Relaxed structures from a DFT study of Co(CO)3(NO) adsorbed on bare Ge(100), with buckled dimers (p(2×2))

They can include metastable forms and reference structures, such as a clean host or a free molecule. Learned potentials proposed many of the starting structures, and made any amorphous part.

A slab (C3CoGe56H16NO4), relaxed in r2SCAN+rVV10 with the first 32 atoms held:
81
Lattice="11.3135 0 0 0 11.3135 0 0 0 31" pbc="T T F"
H 3.683 0.842 5.007
H 9.322 0.855 5
H 4.815 1.974 5.007
H 10.459 1.992 5
H 0.855 3.665 5
H 6.498 3.683 5.007
H 1.992 4.802 5
H 7.63 4.815 5.007
H 3.665 6.511 5
H 9.34 6.498 5.007
H 4.802 7.649 5
H 10.472 7.63 5.007
H 0.842 9.34 5.007
H 6.511 9.322 5
H 1.974 10.472 5.007
H 7.649 10.459 5
Ge 2.828 0 5.938
Ge 8.485 0 5.938
Ge 0 2.828 5.938
Ge 5.657 2.828 5.938
Ge 2.828 5.657 5.938
Ge 8.485 5.657 5.938
Ge 0 8.485 5.938
Ge 5.657 8.485 5.938
Ge 1.414 1.414 7.353
Ge 7.071 1.414 7.353
Ge 4.243 4.243 7.353
Ge 9.899 4.243 7.353
Ge 1.414 7.071 7.353
Ge 7.071 7.071 7.353
Ge 4.243 9.899 7.353
Ge 9.899 9.899 7.353
Ge 11.307 0.007 8.755
Ge 8.523 2.789 8.757
Ge 2.793 2.864 8.764
Ge 0.004 5.653 8.764
Ge 5.65 5.664 8.755
Ge 2.868 8.448 8.758
Ge 8.441 8.529 8.765
Ge 5.67 11.3 8.761
Ge 4.23 1.426 10.089
Ge 7.087 4.223 10.085
Ge 9.874 7.096 10.097
Ge 1.434 9.884 10.086
Ge 9.916 1.389 10.243
Ge 4.268 7.055 10.242
Ge 1.395 4.261 10.254
Ge 7.052 9.919 10.273
Ge 5.684 2.803 11.466
Ge 8.481 5.65 11.481
Ge 0.007 8.489 11.482
Ge 2.853 11.288 11.47
Ge 8.501 0.006 11.719
Ge 11.289 2.84 11.696
Ge 2.817 5.682 11.694
Ge 5.651 8.47 11.719
Ge 1.475 1.374 13
Ge 7.125 1.572 13.041
Ge 4.286 4.183 12.993
Ge 4.086 9.846 13.044
Ge 9.745 4.208 13.076
Ge 7.232 7.116 13.07
Ge 1.449 7.225 13.076
Ge 9.857 9.74 13.071
Ge 10.617 6.353 13.846
Ge 6.414 4.972 13.881
Ge 0.688 10.557 13.883
Ge 5.16 0.5 14.044
Ge 3.422 2.24 14.229
Ge 8.064 3.234 14.698
Ge 8.925 8.046 14.687
Ge 2.424 8.904 14.7
N 5.048 0.632 16.072
O 0.944 1.221 16.631
C 2.055 1.514 16.625
Co 3.774 1.909 16.625
C 4.149 3.632 16.599
O 4.428 4.747 16.588
O 5.768 11.237 16.733
C 4.094 1.611 18.343
O 4.283 1.429 19.45

A slab (C3CoGe56H16NO4), relaxed in r2SCAN+rVV10 with the first 32 atoms held:
81
Lattice="11.3135 0 0 0 11.3135 0 0 0 31" pbc="T T F"
H 3.683 0.842 5.007
H 9.322 0.855 5
H 4.815 1.974 5.007
H 10.459 1.992 5
H 0.855 3.665 5
H 6.498 3.683 5.007
H 1.992 4.802 5
H 7.63 4.815 5.007
H 3.665 6.511 5
H 9.34 6.498 5.007
H 4.802 7.649 5
H 10.472 7.63 5.007
H 0.842 9.34 5.007
H 6.511 9.322 5
H 1.974 10.472 5.007
H 7.649 10.459 5
Ge 2.828 0 5.938
Ge 8.485 0 5.938
Ge 0 2.828 5.938
Ge 5.657 2.828 5.938
Ge 2.828 5.657 5.938
Ge 8.485 5.657 5.938
Ge 0 8.485 5.938
Ge 5.657 8.485 5.938
Ge 1.414 1.414 7.353
Ge 7.071 1.414 7.353
Ge 4.243 4.243 7.353
Ge 9.899 4.243 7.353
Ge 1.414 7.071 7.353
Ge 7.071 7.071 7.353
Ge 4.243 9.899 7.353
Ge 9.899 9.899 7.353
Ge 11.306 0.005 8.763
Ge 8.515 2.795 8.76
Ge 2.797 2.865 8.759
Ge 0.011 5.649 8.755
Ge 5.643 5.67 8.766
Ge 2.872 8.439 8.762
Ge 8.446 8.522 8.756
Ge 5.663 11.309 8.757
Ge 4.236 1.44 10.098
Ge 7.085 4.229 10.095
Ge 9.885 7.09 10.082
Ge 1.44 9.876 10.088
Ge 9.908 1.398 10.248
Ge 1.409 4.27 10.243
Ge 7.038 9.908 10.24
Ge 4.256 7.053 10.275
Ge 2.832 0.001 11.474
Ge 5.625 2.872 11.493
Ge 8.457 5.699 11.459
Ge 11.307 8.491 11.477
Ge 0.024 2.816 11.677
Ge 2.818 5.65 11.733
Ge 5.66 8.494 11.722
Ge 8.491 11.282 11.687
Ge 7 1.428 13.015
Ge 9.866 4.302 12.986
Ge 7.187 7.078 13.039
Ge 1.548 1.433 13.05
Ge 4.213 4.118 13.084
Ge 1.448 7.234 13.069
Ge 9.845 9.739 13.071
Ge 4.068 9.842 13.073
Ge 0.67 10.613 13.843
Ge 4.848 0.687 13.873
Ge 10.603 6.442 13.869
Ge 7.84 3.474 14.102
Ge 6.102 5.218 14.22
Ge 3.211 2.423 14.666
Ge 8.848 8.057 14.673
Ge 2.368 8.928 14.691
N 7.945 3.692 16.101
C 5.879 6.51 16.392
O 5.378 7.546 16.358
Co 6.67 4.956 16.631
O 8.75 3.086 16.764
C 5.377 3.966 17.356
O 4.586 3.361 17.914
C 7.657 5.494 18
O 8.288 5.86 18.875

A slab (C3CoGe56H16NO4), relaxed in r2SCAN+rVV10 with the first 32 atoms held:
81
Lattice="11.3135 0 0 0 11.3135 0 0 0 31" pbc="T T F"
H 3.683 0.842 5.007
H 9.322 0.855 5
H 4.815 1.974 5.007
H 10.459 1.992 5
H 0.855 3.665 5
H 6.498 3.683 5.007
H 1.992 4.802 5
H 7.63 4.815 5.007
H 3.665 6.511 5
H 9.34 6.498 5.007
H 4.802 7.649 5
H 10.472 7.63 5.007
H 0.842 9.34 5.007
H 6.511 9.322 5
H 1.974 10.472 5.007
H 7.649 10.459 5
Ge 2.828 0 5.938
Ge 8.485 0 5.938
Ge 0 2.828 5.938
Ge 5.657 2.828 5.938
Ge 2.828 5.657 5.938
Ge 8.485 5.657 5.938
Ge 0 8.485 5.938
Ge 5.657 8.485 5.938
Ge 1.414 1.414 7.353
Ge 7.071 1.414 7.353
Ge 4.243 4.243 7.353
Ge 9.899 4.243 7.353
Ge 1.414 7.071 7.353
Ge 7.071 7.071 7.353
Ge 4.243 9.899 7.353
Ge 9.899 9.899 7.353
Ge 11.303 0.009 8.757
Ge 8.532 2.783 8.759
Ge 2.782 2.875 8.761
Ge 0.008 5.649 8.762
Ge 5.651 5.663 8.76
Ge 2.877 8.437 8.758
Ge 8.439 8.528 8.762
Ge 5.663 11.307 8.761
Ge 4.22 1.443 10.082
Ge 7.098 4.22 10.08
Ge 9.876 7.091 10.085
Ge 1.436 9.875 10.068
Ge 9.922 1.392 10.261
Ge 1.391 4.266 10.267
Ge 4.266 7.045 10.263
Ge 7.048 9.921 10.261
Ge 2.82 -0.001 11.455
Ge 5.662 2.834 11.467
Ge 8.483 5.656 11.475
Ge 0.006 8.486 11.459
Ge 8.48 0.004 11.714
Ge 11.304 2.833 11.723
Ge 2.833 5.655 11.725
Ge 5.654 8.485 11.719
Ge 4.232 4.089 13.047
Ge 7.232 7.105 13.045
Ge 9.877 9.757 13.042
Ge 4.074 9.865 13.04
Ge 1.569 1.454 13.051
Ge 7.098 1.566 13.055
Ge 9.726 4.193 13.077
Ge 1.439 7.218 13.052
Ge 4.959 0.683 13.816
Ge 10.616 6.333 13.824
Ge 0.693 10.634 13.836
Ge 6.317 5.022 13.957
Ge 8.952 8.04 14.636
Ge 3.288 2.376 14.65
Ge 8.035 3.239 14.707
Ge 2.373 8.934 14.655
O 3.005 5.518 15.837
O 5.924 9.336 15.982
N 4.046 5.883 16.162
C 5.745 8.245 16.263
Co 5.381 6.586 16.826
C 7.025 5.893 17.061
O 8.063 5.502 17.324
C 5.012 6.902 18.534
O 4.752 7.114 19.622
